Relaxed structures from a DFT study of interstitial O near the interface of amorphous HfO2 on amorphous SiO2

They can include metastable forms and reference structures, such as a clean host or a free molecule. Learned potentials proposed many of the starting structures, and made any amorphous part.

A periodic cell (Hf80O301Si70), relaxed in HSE06:
451
Lattice="11 11 0 -11 11 0 0 0 24.3671" pbc="T T T"
O -3.942 14.697 0.023
Hf -2.985 7.364 0.147
Hf -7.636 10.769 0.112
O 6.978 14.711 0.066
Hf -2.941 18.373 0.148
Hf 3.314 10.747 0.226
Si -3.011 13.372 0.171
Si 7.92 13.39 0.197
O 2.071 3.205 0.331
O 0.779 8.722 0.522
O 1.179 14.267 0.566
O 0.809 19.732 0.567
O 0.713 2.999 0.765
Hf 4.314 7.537 0.832
Hf -6.666 7.611 0.904
O -3.991 12.277 0.921
O 6.944 12.287 0.937
O -9.373 11.32 1.032
O -1.794 2.838 1.111
O -1.709 13.805 1.078
Hf -0.559 4.708 1.168
O -4.747 8.005 1.232
O 6.215 7.991 1.168
Hf -0.421 15.617 1.151
O 1.63 11.229 1.284
Hf -0.203 21.423 1.325
O -1.986 8.709 1.413
Hf -0.196 10.368 1.352
O -1.973 19.74 1.397
O -2.331 5.839 1.526
Hf -3.761 10.089 1.474
Hf 7.227 10.091 1.469
O -2.281 16.853 1.519
O 3.484 9.263 1.833
O -7.103 11.988 1.776
O -7.572 9.272 1.872
O 8.958 11.165 1.907
O 3.963 11.886 1.872
O -1.996 11.142 1.958
Hf -8.975 12.997 2.145
Hf 2.203 13.082 2.061
O 0.635 5.818 2.301
O 0.658 16.861 2.273
O 3.426 6.666 2.414
O 4.151 14.384 2.528
O 3.441 17.702 2.461
O -6.736 14.473 2.595
Hf -5.378 12.994 2.68
Hf 5.62 12.955 2.702
O 0.105 1.221 2.837
O -5.224 10.809 2.886
O 5.812 10.794 2.924
O 0.152 12.405 2.907
O 0.193 9.087 2.969
O -3.64 14.036 2.974
O 7.344 14.001 3.015
O 0.193 20.155 2.963
Hf -1.783 1.863 3.088
Hf -1.773 12.881 3.087
Hf 1.615 7.585 3.213
O -1.179 15.119 3.223
Hf -3.082 15.98 3.246
Hf 1.627 18.651 3.182
O -1.214 4.112 3.251
Hf -3.131 4.944 3.291
O 7.523 9.139 3.287
O -3.477 9.176 3.311
Hf -1.689 8.292 3.424
O 1.518 14.452 3.405
Hf -1.661 19.312 3.404
O 1.421 3.348 3.506
Hf 3.698 10.432 3.474
Hf -7.288 10.454 3.464
Hf 4.065 5.134 3.703
O -5.034 5.517 3.66
Hf 3.997 16.092 3.674
O -4.975 16.585 3.671
O -8.529 11.943 3.929
O 2.526 11.992 3.912
O 8.187 11.581 4.345
Hf 0.404 15.992 4.307
Hf 0.383 4.947 4.351
O -2.669 6.688 4.353
O -0.093 7.077 4.396
O 2.749 8.726 4.43
O -8.252 8.758 4.441
O -2.838 11.603 4.35
O -2.622 17.695 4.361
O -0.07 18.119 4.372
O 2.194 5.948 4.573
O -5.665 12.672 4.622
O 5.342 12.68 4.639
O 2.199 16.981 4.578
Hf -4.368 10.145 4.839
Hf 6.651 10.108 4.833
Hf 1.111 12.971 4.982
Hf 1.133 1.952 5.104
O -0.98 2.305 5.165
O -6.354 10.182 5.198
O 4.658 10.163 5.193
O -1.008 13.311 5.163
O -1.696 9.094 5.312
O -7.097 14.9 5.346
O 3.888 14.9 5.328
O -1.71 20.111 5.303
O -3.35 4.443 5.45
O -3.33 15.444 5.447
O -4.869 8.203 5.453
O 6.148 8.191 5.462
O 4.49 6.305 5.589
O 4.472 17.31 5.579
Hf -4.469 6.263 5.719
O 0.281 11.162 5.691
Hf -4.434 17.251 5.715
O -10.71 11.149 5.76
O 1.274 14.876 5.809
O 1.288 3.881 5.873
O -0.821 5.283 6.033
O -0.803 16.3 6.002
Hf -6.903 8.382 6.124
Hf 4.115 8.375 6.131
Hf -1.805 11.343 6.064
Hf 9.2 11.313 6.073
Hf -1.167 7.292 6.206
Hf -1.167 18.293 6.186
Hf -6.524 13.214 6.347
Hf 4.443 13.206 6.337
Hf -1.911 3.602 6.58
Hf 2.766 5.15 6.601
O 2.421 12.648 6.609
Hf -1.887 14.616 6.575
Hf 2.748 16.157 6.578
O -3.708 10.665 6.677
O 7.287 10.657 6.674
O -8.542 12.651 6.651
O -2.941 6.808 7.07
O 0.454 8.036 7.129
O -2.617 12.837 7.15
O 8.375 12.822 7.136
O -2.924 17.801 7.076
O 0.453 19.018 7.13
Hf 0.809 10.078 7.241
O 2.76 9.704 7.344
Hf 0.799 21.051 7.312
O -8.242 9.715 7.362
O 3.143 18.022 7.444
O 3.154 7.02 7.455
O -6.105 11.566 7.539
O 4.88 11.561 7.525
O -5.068 13.888 7.601
O 5.916 13.885 7.584
O -1.205 10.332 7.765
O 9.773 10.321 7.79
O -5.932 8.745 7.89
O 5.072 8.748 7.89
O 3.424 14.689 7.933
O 0.009 3.045 8.017
O 3.437 3.694 7.959
O 1.262 5.513 8.046
O 0.009 14.054 8.008
O 1.261 16.498 8.037
O -5.16 5.781 8.059
O -5.151 16.774 8.079
Hf -4.222 11.979 8.231
Hf 6.76 11.977 8.214
Hf 1.839 2.253 8.537
O -2.198 4.252 8.477
Hf 1.83 13.25 8.492
O -2.18 15.266 8.473
O -10.129 11.481 8.73
O 0.887 11.466 8.693
Hf 1.673 7.42 8.791
Hf 1.68 18.399 8.794
Hf -3.205 6.043 8.948
Hf -6.968 10.334 8.942
Hf 4.019 10.334 8.936
Hf -3.194 17.037 8.96
Hf -0.173 4.635 9.236
Hf 5.112 15.009 9.227
Hf -0.171 15.631 9.246
O -1.21 6.49 9.279
Hf -6.094 7.37 9.334
Hf 4.908 7.367 9.328
Hf -5.874 15.009 9.25
O -1.198 17.491 9.284
O -7.667 12.267 9.514
O 3.326 12.27 9.495
O 0.422 8.945 9.578
O -4.894 10.442 9.584
O 6.092 10.45 9.578
O -2.567 12.124 9.649
O 8.425 12.139 9.634
O 0.433 19.943 9.559
O -7.807 8.48 9.666
O 3.19 8.482 9.662
Hf -0.906 10.811 9.737
O -4.065 7.6 9.81
O 6.937 7.604 9.802
Hf 10.066 10.838 9.754
O 3.828 5.778 9.938
O 3.809 16.781 9.919
O 5.966 13.213 10.034
O -5.029 13.204 10.056
O -4.129 4.637 10.177
O -4.106 15.622 10.193
O 1.389 3.544 10.281
O 1.392 14.539 10.28
O 1.086 6.286 10.507
O 1.087 17.274 10.502
Hf -3.023 13.901 10.596
Hf 7.973 13.927 10.56
O -1.935 9.273 10.652
O 9.067 9.276 10.653
O -1.16 3.711 10.887
Hf -0.581 7.684 10.904
O -1.156 14.69 10.894
Hf -0.581 18.689 10.894
Hf -3.943 9.354 10.994
Hf 7.051 9.355 10.982
O -7.008 14.631 11.014
O 3.991 14.636 10.999
O -0.201 0.921 11.178
O -0.174 11.91 11.151
O -5.87 8.331 11.294
O 5.126 8.332 11.28
O -7.092 10.579 11.26
O 3.888 10.577 11.252
Hf -6.804 12.661 11.401
Hf 4.19 12.663 11.375
Hf 2.605 16.07 11.444
Hf 2.608 5.072 11.452
Hf 0.268 2.636 11.904
O -2.006 6.656 11.925
Hf 0.286 13.619 11.899
O -2.012 17.64 11.892
O 7.348 10.896 12.138
Si -6.814 9.303 12.206
Si 4.182 9.302 12.195
O -3.66 10.883 12.173
O -8.635 12.882 12.345
O 2.376 12.884 12.347
O 7.844 13.447 12.418
O -3.148 13.424 12.455
O 0.358 7.946 12.586
O 0.359 18.895 12.583
O -5.565 12.556 12.913
O 5.432 12.558 12.881
O 1.045 4.365 12.968
O 3.497 5.897 13.013
O -3.73 8.216 12.992
O 7.279 8.208 12.961
O -8.078 8.712 13.014
O 2.943 8.696 13.03
Si 6.997 12.194 13.017
O 1.027 15.356 12.981
O 3.497 16.916 12.996
Si -4.003 12.178 13.061
Si -2.587 7.077 13.345
Si -2.597 18.047 13.314
O -5.783 9.738 13.414
O 5.227 9.74 13.389
O 0.322 1.956 13.79
Si -9.166 12.435 13.845
Si 1.851 12.422 13.845
O 0.336 12.932 13.787
O 1.944 10.848 13.985
O -9.09 10.86 13.987
Si 0.069 7.637 14.131
Si 6.18 8.67 14.123
O -3.287 16.848 14.138
Si 0.059 18.607 14.131
O -3.266 5.885 14.185
Si -4.826 8.679 14.156
O -1.337 4.178 14.253
O -1.532 7.828 14.324
O -1.347 15.17 14.324
O -1.545 18.785 14.304
Si 0.257 4.584 14.418
Si 4.345 6.042 14.37
O -5.634 7.323 14.425
O 5.381 7.307 14.374
Si -8.716 9.365 14.368
Si 2.313 9.358 14.384
Si 0.252 15.568 14.44
Si 4.33 17.058 14.364
O 7.445 11.929 14.543
O 0.435 6.165 14.636
O -3.562 11.907 14.592
O -5.928 15.608 14.615
O 5.087 15.638 14.586
O 0.434 17.148 14.67
O -8.203 13.143 14.906
O 2.819 13.117 14.909
O 0.967 19.65 14.948
O 0.995 8.649 14.966
Si -2.571 4.773 15.142
Si -2.607 15.782 15.161
O -3.94 9.386 15.308
O 7.059 9.391 15.268
O -7.623 9.351 15.55
O 3.399 9.353 15.578
O -3.76 3.83 15.737
Si 7.629 10.873 15.721
O 3.47 17.297 15.734
O 0.717 3.919 15.814
O 3.534 6.325 15.761
Si -3.297 10.844 15.755
O -3.779 14.813 15.754
O 0.732 14.886 15.823
Si 5.626 14.941 15.949
Si -5.396 14.897 15.978
O -1.735 10.901 16.217
O 4.981 13.487 16.247
O 9.155 10.943 16.273
O -6.066 13.447 16.286
O -1.833 5.431 16.415
Si -7.62 13.006 16.403
Si 3.448 13.011 16.388
O -1.945 16.541 16.422
O 0.267 1.48 16.834
O 0.369 12.421 16.844
Si -7.632 9.966 17.039
O 6.715 11.303 16.973
O -7.938 11.533 16.952
O 3.226 11.54 16.98
Si 0.878 2.979 17.113
Si 3.38 9.955 17.073
O -4.069 11.262 17.101
Si 0.942 13.94 17.11
Si 4.315 6.241 17.187
O -5.925 15.8 17.233
O 5.08 15.846 17.197
Si 4.183 17.207 17.193
O 5.545 7.282 17.334
O 2.478 2.942 17.372
Si -0.942 11.648 17.429
O 2.543 13.939 17.358
O -5.737 7.373 17.486
Si 9.986 11.69 17.451
O -6.188 9.886 17.66
O 4.773 9.713 17.79
Si -2.082 5.723 17.974
O -8.597 9.084 17.98
O 2.33 9.148 17.995
Si -1.992 16.733 18.013
O -3.42 6.544 18.131
Si -4.801 10.374 18.21
Si 6.168 10.374 18.151
O -1.798 12.805 18.201
O 3.26 6.621 18.347
O 9.135 12.827 18.261
O 3.06 17.467 18.331
O 7.122 9.098 18.43
O 0.142 3.494 18.47
O -0.848 6.579 18.529
O 0.223 14.442 18.475
O -0.665 17.5 18.503
O -3.222 17.608 18.465
Si -4.574 7.507 18.6
Si 6.553 7.587 18.559
O -4.003 9.019 18.595
O -0.594 10.574 18.595
O 10.386 10.597 18.575
O -2.213 15.319 18.746
O -2.3 4.357 18.793
Si -1.253 14.078 19.05
Si 2.626 18.877 19.043
Si -1.322 3.121 19.084
Si 2.613 7.942 19.052
O -5.013 11.27 19.515
O 5.995 11.265 19.463
O 1.238 7.517 19.702
O 1.264 18.635 19.812
Si -0.312 7.222 19.896
Si -0.274 18.225 19.887
O 5.888 7.319 20.002
O -5.063 7.063 20.082
Si -1.078 10.213 20.102
Si 9.904 10.194 20.07
O -7.286 8.366 20.152
O -1.108 19.586 20.175
O 3.579 8.479 20.251
O -1.067 8.61 20.255
O 8.428 10.748 20.405
O -2.562 10.763 20.41
O -1.336 2.879 20.699
Si -3.96 11.512 20.694
Si 7.031 11.499 20.658
O -1.275 13.815 20.659
O -3.757 13.096 20.814
O 7.212 13.082 20.798
Si 4.712 7.639 21.049
O -0.52 6.16 21.107
Si -6.249 7.536 21.081
O -0.509 17.179 21.105
O -0.087 21.889 21.128
O -0.078 10.916 21.166
Si -2.657 2.853 21.647
O 3.995 6.286 21.556
Si -2.577 13.833 21.628
O 3.925 17.291 21.694
O -3.211 4.322 22.004
O 6.336 10.942 21.991
O -4.625 10.956 22.044
O -3.048 15.328 21.992
O -5.57 8.49 22.223
O 5.387 8.494 22.267
O 2.833 3.973 22.426
O 1.098 1.799 22.536
O -5.653 15.264 22.511
O 1.02 7.531 22.585
Si -10.545 11.283 22.588
Si 0.44 11.344 22.625
O 0.999 12.88 22.589
O 5.18 15.239 22.636
Si 3.99 5.125 22.69
Si -0.326 6.574 22.664
Si -0.337 17.564 22.67
O 1.064 18.431 22.677
O 2.583 15.123 22.79
O -9.291 10.197 22.883
O 1.74 10.295 22.942
Si 3.861 16.157 22.866
Si -4.834 9.705 23.002
Si 6.134 9.731 23
O -2.427 13.031 23.046
Si 2.403 2.571 23.106
Si -4.34 4.641 23.13
O 8.496 13.06 23.069
Si -4.206 15.647 23.087
O -1.58 7.41 23.169
O -1.548 18.474 23.159
O -7.491 12.448 23.378
O -4.238 6.169 23.545
Si 1.581 8.691 23.518
Si 1.96 13.813 23.52
O -4.148 17.169 23.517
Si 1.596 19.649 23.554
O -0.172 5.347 23.716
O -0.277 16.306 23.694
O -7.8 8.615 23.843
O 3.171 8.609 23.832
O -3.465 9.317 23.775
O 7.498 9.346 23.782
O -0.539 11.035 23.839
O 10.442 11.025 23.786
O 3.949 5.883 24.114
O 3.07 12.804 24.135
O -5.68 10.191 24.317
O 5.268 10.296 24.262
O 3.933 16.934 24.27

A periodic cell (Hf80O301Si70, charge -1, net moment 1 μB), relaxed in HSE06:
451
Lattice="11 11 0 -11 11 0 0 0 24.3671" pbc="T T T"
O -5.696 10.237 0.038
O 6.977 14.676 0.041
Hf -3.009 7.347 0.148
O -4.003 14.675 0.07
Hf -2.976 18.348 0.145
Hf 3.271 10.766 0.23
Si -3.016 13.386 0.194
Si 7.947 13.373 0.162
O 0.774 8.689 0.492
O 0.644 19.813 0.49
O 1.103 3.354 0.57
O 1.181 14.273 0.569
Hf -6.737 7.645 0.927
Hf 4.315 7.622 0.897
O -3.967 12.262 0.942
O 6.999 12.253 0.919
O -1.746 2.821 1.05
Hf -0.463 4.656 1.138
O -9.288 11.319 1.075
O -1.705 13.819 1.082
O -4.802 7.99 1.24
O 6.221 8.025 1.227
Hf -0.396 15.661 1.16
Hf -0.221 10.306 1.276
O 1.561 11.266 1.265
O -1.977 8.71 1.395
O -2.039 19.674 1.421
Hf -0.112 21.506 1.358
O -2.325 5.841 1.509
Hf -3.75 10.083 1.482
Hf 7.272 10.068 1.494
O -2.283 16.797 1.463
O -6.982 11.874 1.815
O 3.391 9.281 1.863
O 3.943 11.881 1.869
O -1.949 11.145 1.964
O 9.012 11.136 1.965
Hf -8.745 13.106 1.994
O -7.781 9.037 2.136
Hf 2.198 13.108 2.078
O 0.635 5.876 2.284
O 0.646 16.907 2.297
O 3.45 6.707 2.471
O -6.809 14.392 2.543
O 4.194 14.357 2.51
O 3.449 17.593 2.465
Hf 5.651 12.937 2.685
Hf -5.35 12.954 2.693
O 0.163 1.351 2.801
O 0.203 9.102 2.948
O -5.173 10.782 2.927
O 5.804 10.783 2.909
O 0.206 12.549 2.974
O -3.615 14.018 2.979
O 7.367 14.003 2.965
O 0.226 20.169 2.959
Hf -1.758 1.879 3.065
Hf -1.746 12.891 3.089
O -1.189 4.119 3.202
Hf -3.114 4.956 3.238
Hf 1.635 7.618 3.218
O -1.158 15.14 3.236
Hf -3.071 15.969 3.204
Hf 1.746 18.716 3.239
O -3.453 9.143 3.303
O 7.562 9.183 3.337
O 1.503 3.43 3.392
Hf -1.663 8.279 3.414
Hf -7.278 10.45 3.442
O 1.632 14.545 3.413
Hf -1.617 19.335 3.405
Hf 3.69 10.458 3.497
O -4.991 16.531 3.613
Hf 4.043 5.102 3.676
O -5.026 5.479 3.672
Hf 3.991 16.039 3.676
O -8.462 11.998 3.849
O 2.539 12.021 3.929
Hf 0.401 4.968 4.303
O -2.65 6.669 4.334
O -2.808 11.591 4.348
O 8.178 11.621 4.349
Hf 0.42 16.052 4.31
O -2.644 17.7 4.301
O -0.068 7.097 4.403
O -0.067 18.151 4.412
O 2.742 8.758 4.463
O 2.209 5.965 4.576
O -8.332 8.78 4.647
O -5.638 12.686 4.629
O 5.371 12.671 4.632
O 2.222 17.006 4.621
Hf -4.331 10.104 4.845
Hf 6.649 10.155 4.838
Hf 1.152 1.974 4.955
Hf 1.116 13.021 4.986
O -0.972 2.323 5.127
O -6.324 10.157 5.174
O 4.654 10.188 5.21
O -1.012 13.327 5.182
O -1.695 9.081 5.307
O -7.093 14.899 5.323
O -1.681 20.122 5.322
O -3.328 4.424 5.439
O 6.15 8.222 5.442
O 3.897 14.885 5.361
O -3.337 15.453 5.423
O -4.838 8.181 5.468
O 4.517 6.306 5.558
O -10.697 11.175 5.648
Hf -4.412 17.28 5.633
O 4.491 17.3 5.606
Hf -4.452 6.23 5.699
O 0.291 11.192 5.681
O 1.295 3.869 5.805
O 1.273 14.903 5.818
O -0.797 5.288 6.003
O -0.807 16.322 6.007
Hf 4.13 8.379 6.129
Hf 9.219 11.338 6.05
Hf -1.796 11.37 6.072
Hf -1.155 7.289 6.209
Hf -6.873 8.376 6.151
Hf -1.143 18.324 6.205
Hf -6.528 13.21 6.336
Hf 4.462 13.191 6.339
Hf -1.882 3.612 6.559
Hf 2.763 5.154 6.571
O -8.552 12.641 6.587
O 2.438 12.657 6.617
Hf -1.9 14.644 6.552
Hf 2.768 16.17 6.596
O -3.69 10.672 6.684
O 7.315 10.666 6.682
O -2.936 17.801 7.048
O -2.929 6.778 7.063
O 0.464 8.053 7.128
O 8.407 12.832 7.139
O 0.475 19.055 7.148
Hf 0.832 10.096 7.213
O -2.619 12.859 7.152
Hf 0.855 21.09 7.184
O 3.152 7.021 7.424
O -8.212 9.707 7.392
O 2.779 9.709 7.35
O -6.103 11.57 7.535
O 4.903 11.554 7.537
O 3.202 18.015 7.509
O -5.071 13.896 7.593
O 5.927 13.874 7.596
O 9.844 10.332 7.744
O -1.178 10.339 7.757
O 3.437 3.688 7.932
O 5.085 8.738 7.896
O -5.905 8.767 7.911
O 0.036 3.05 8.011
O 1.267 5.513 8.016
O 0.036 14.059 8.022
O 3.433 14.696 7.959
O 1.262 16.54 8.034
O -5.147 5.763 8.086
O -5.17 16.778 8.115
Hf -4.219 11.988 8.225
Hf 6.791 11.977 8.221
Hf 1.851 2.246 8.481
O -2.164 4.26 8.462
Hf 1.851 13.253 8.5
O -2.166 15.278 8.459
O -10.08 11.459 8.659
O 0.914 11.458 8.687
Hf 1.684 7.42 8.774
Hf 1.687 18.441 8.805
Hf 4.034 10.338 8.941
Hf -3.2 17.037 8.934
Hf -3.192 6.029 8.954
Hf -6.959 10.339 8.957
Hf -0.154 4.633 9.232
O -1.187 6.499 9.249
Hf -5.868 15.015 9.233
Hf 5.132 15.002 9.243
Hf -0.157 15.648 9.232
Hf -6.088 7.366 9.325
Hf 4.921 7.37 9.343
O -1.209 17.502 9.293
O -7.661 12.279 9.508
O 3.347 12.275 9.51
O 0.437 8.938 9.595
O 6.112 10.442 9.583
O -4.884 10.462 9.591
O -2.553 12.117 9.641
O 8.447 12.111 9.636
O 0.433 19.955 9.612
O -7.796 8.489 9.691
O 3.199 8.481 9.658
Hf -0.88 10.805 9.727
Hf 10.135 10.795 9.715
O -4.054 7.603 9.795
O 6.95 7.595 9.822
O 3.806 5.789 9.929
O -5.018 13.21 10.045
O 3.842 16.777 9.954
O 5.985 13.2 10.055
O -4.092 4.608 10.182
O -4.093 15.617 10.18
O 1.409 3.547 10.285
O 1.408 14.563 10.28
O 1.087 6.266 10.475
O 1.097 17.297 10.508
O 9.073 9.28 10.647
Hf -3.01 13.899 10.579
Hf 7.997 13.89 10.579
O -1.916 9.274 10.655
O -1.142 3.695 10.886
Hf -0.58 7.665 10.884
O -1.152 14.708 10.881
Hf -0.58 18.687 10.912
Hf -3.928 9.355 10.977
Hf 7.069 9.359 10.987
O -6.992 14.646 11.009
O 4.008 14.632 11.019
O -0.145 0.926 11.115
O -0.155 11.929 11.128
O -5.855 8.341 11.284
O 5.136 8.335 11.299
O -7.094 10.587 11.268
O 3.912 10.583 11.257
Hf 2.61 5.077 11.432
Hf -6.798 12.674 11.383
Hf 4.211 12.665 11.395
Hf 2.621 16.075 11.451
O -2.049 6.626 11.843
Hf 0.298 2.625 11.897
Hf 0.288 13.642 11.877
O -1.995 17.665 11.957
Si -6.803 9.303 12.201
Si 4.184 9.306 12.202
O -3.651 10.872 12.177
O 7.339 10.875 12.185
O 2.381 12.889 12.347
O -8.612 12.901 12.358
O -3.138 13.417 12.438
O 7.879 13.413 12.442
O 0.364 7.788 12.582
O 0.363 18.97 12.591
O -5.561 12.56 12.892
O 5.451 12.566 12.911
O 0.996 4.353 13.015
O 3.499 5.917 12.993
O -3.729 8.196 12.96
O 7.266 8.224 13.003
O -8.047 8.693 13.031
O 2.902 8.716 12.984
Si -4.002 12.178 13.044
O 1.043 15.376 12.958
O 3.5 16.896 13.029
Si 7.011 12.182 13.059
Si -2.623 7.01 13.275
O -5.774 9.731 13.413
O 5.198 9.741 13.423
Si -2.581 18.101 13.369
O 0.337 1.913 13.783
Si -9.141 12.426 13.85
Si 1.823 12.433 13.832
O 0.317 12.969 13.768
O 1.858 10.854 13.95
O -9.02 10.854 13.988
O -3.32 5.796 14.071
Si 0.043 7.556 14.132
Si -4.814 8.66 14.133
Si 0.074 18.659 14.133
Si 6.167 8.69 14.161
O -3.256 16.917 14.226
O -1.564 7.725 14.274
Si 2.241 9.363 14.33
O -1.339 15.192 14.257
O -1.525 18.864 14.338
O -1.362 4.167 14.404
Si 4.33 6.061 14.361
O -5.606 7.294 14.398
O 5.357 7.333 14.437
Si -8.668 9.359 14.387
Si 0.257 15.598 14.403
Si 4.345 17.039 14.388
Si 0.241 4.55 14.485
O -3.593 11.923 14.586
O 7.453 11.92 14.594
O -5.899 15.647 14.584
O 5.049 15.593 14.637
O 0.43 17.18 14.626
O 0.429 6.128 14.741
O 0.926 8.647 14.914
O -8.187 13.127 14.925
O 2.784 13.11 14.913
O 1.008 19.661 14.971
Si -2.653 4.8 15.171
Si -2.557 15.791 15.162
O -3.935 9.376 15.283
O 7.058 9.405 15.309
O 3.328 9.357 15.514
O -7.587 9.342 15.585
O 3.452 6.281 15.722
O -3.803 3.811 15.774
Si -3.38 10.857 15.753
Si 7.721 10.855 15.754
O -3.75 14.85 15.755
O 0.732 14.935 15.796
O 3.542 17.332 15.782
O 0.725 3.861 15.866
Si -5.367 14.947 15.948
Si 5.579 14.878 15.997
O 9.286 10.903 16.211
O -6.005 13.488 16.238
O -1.843 10.943 16.275
O 4.917 13.421 16.296
O -2.086 5.671 16.408
Si -7.537 13.008 16.394
Si 3.359 12.988 16.413
O -1.796 16.429 16.434
O 0.253 12.505 16.815
O 0.391 1.397 16.875
Si 3.358 9.956 17.005
O -4.26 11.251 17.042
O -7.738 11.531 16.976
O 3.025 11.521 16.974
Si -7.605 9.945 17.08
O 6.972 11.277 17.114
Si 0.868 14 17.1
Si 0.958 2.917 17.15
Si 4.149 6.187 17.187
O -5.934 15.842 17.194
Si 4.307 17.223 17.216
O 5.038 15.767 17.255
O 2.562 2.924 17.38
O -5.438 7.229 17.402
Si 10.07 11.628 17.443
Si -1.02 11.713 17.444
O 2.466 13.942 17.372
O 5.196 7.378 17.494
O 4.84 9.894 17.528
O -6.219 9.679 17.802
Si -2.035 5.759 18.009
O 2.425 9.06 17.961
O -8.667 9.151 17.997
Si -2.113 16.745 17.977
O -3.494 17.508 18.041
O -1.78 1.779 18.228
Si -4.833 10.328 18.217
Si 6.194 10.362 18.169
O -1.878 12.855 18.239
O 3.022 6.427 18.323
O 0.124 14.523 18.45
O 3.242 17.615 18.36
O 0.245 3.407 18.524
O -0.692 6.522 18.47
O -3.903 9.043 18.531
O 6.984 9 18.546
O -2.2 4.294 18.635
O -3.242 6.563 18.634
Si 6.396 7.497 18.567
O 10.395 10.542 18.601
O -0.599 10.638 18.577
O -0.95 17.662 18.576
Si -4.48 7.535 18.668
O -2.316 15.383 18.806
Si 2.619 7.853 19.025
Si -1.258 3.077 19.051
Si -1.337 14.144 19.071
Si 2.597 18.944 19.058
O -5.021 11.21 19.532
O 5.917 11.216 19.492
O 1.207 18.517 19.669
O 1.249 7.628 19.782
Si -0.295 7.238 19.86
Si -0.336 18.263 19.93
O 5.95 7.069 20.067
O -5.191 7.258 20.086
O 3.713 8.35 20.125
Si -1.084 10.221 20.068
Si 9.892 10.254 20.12
O -1.101 8.614 20.154
O -7.462 8.463 20.278
O -1.036 19.663 20.348
O 8.371 10.738 20.354
O -2.554 10.779 20.401
O -1.367 2.899 20.667
Si -3.969 11.484 20.706
Si 6.985 11.492 20.656
O 7.18 13.078 20.745
O -1.353 13.894 20.682
O -3.806 13.074 20.813
O -0.559 6.195 21.076
Si 4.761 7.544 21.063
Si -6.366 7.626 21.126
O -0.063 10.9 21.13
O -0.506 17.193 21.133
O 10.806 11.082 21.165
Si -2.698 2.859 21.598
Si -2.67 13.861 21.639
O 3.945 6.3 21.679
O 3.88 17.302 21.669
O -3.276 4.316 21.959
O 6.337 10.972 22.025
O -3.248 15.319 22.001
O -4.561 10.933 22.085
O 5.42 8.501 22.205
O -5.666 8.494 22.321
O -7.165 11.282 22.306
Si 0.382 0.424 22.632
O 1.048 1.924 22.635
Si -0.388 6.608 22.639
O 0.993 7.522 22.571
Si 0.426 11.335 22.597
O 0.978 12.875 22.59
O 2.511 4.242 22.749
O -5.851 15.231 22.677
O 5.134 15.258 22.665
Si -0.311 17.618 22.69
O 1.053 18.545 22.65
O 2.554 15.132 22.786
Si 3.849 5.185 22.86
O -9.384 10.308 22.86
O 1.724 10.289 22.929
Si 3.818 16.188 22.859
Si 6.117 9.731 23.001
O 8.482 13.064 23.013
Si -4.368 4.626 23.125
O -1.629 7.471 23.133
Si -4.906 9.722 23.056
O -2.459 13.074 23.054
Si -4.358 15.623 23.153
O -1.589 18.443 23.159
Si 1.923 2.955 23.539
O -4.243 6.148 23.549
Si 1.584 8.676 23.492
Si 1.944 13.815 23.516
O -4.261 17.149 23.574
Si 1.542 19.777 23.558
O -0.284 5.372 23.683
O -0.19 16.368 23.716
O 3.166 8.617 23.827
O -3.528 9.305 23.815
O 7.474 9.334 23.789
O -0.581 11.003 23.78
O 10.405 11.171 23.859
O -7.881 8.767 23.954
O 3.064 12.801 24.109
O 5.209 10.257 24.247
Hf -7.59 11.03 24.241
O 3.866 17.007 24.239
O 3.911 5.957 24.266
O -7.886 13.141 24.284
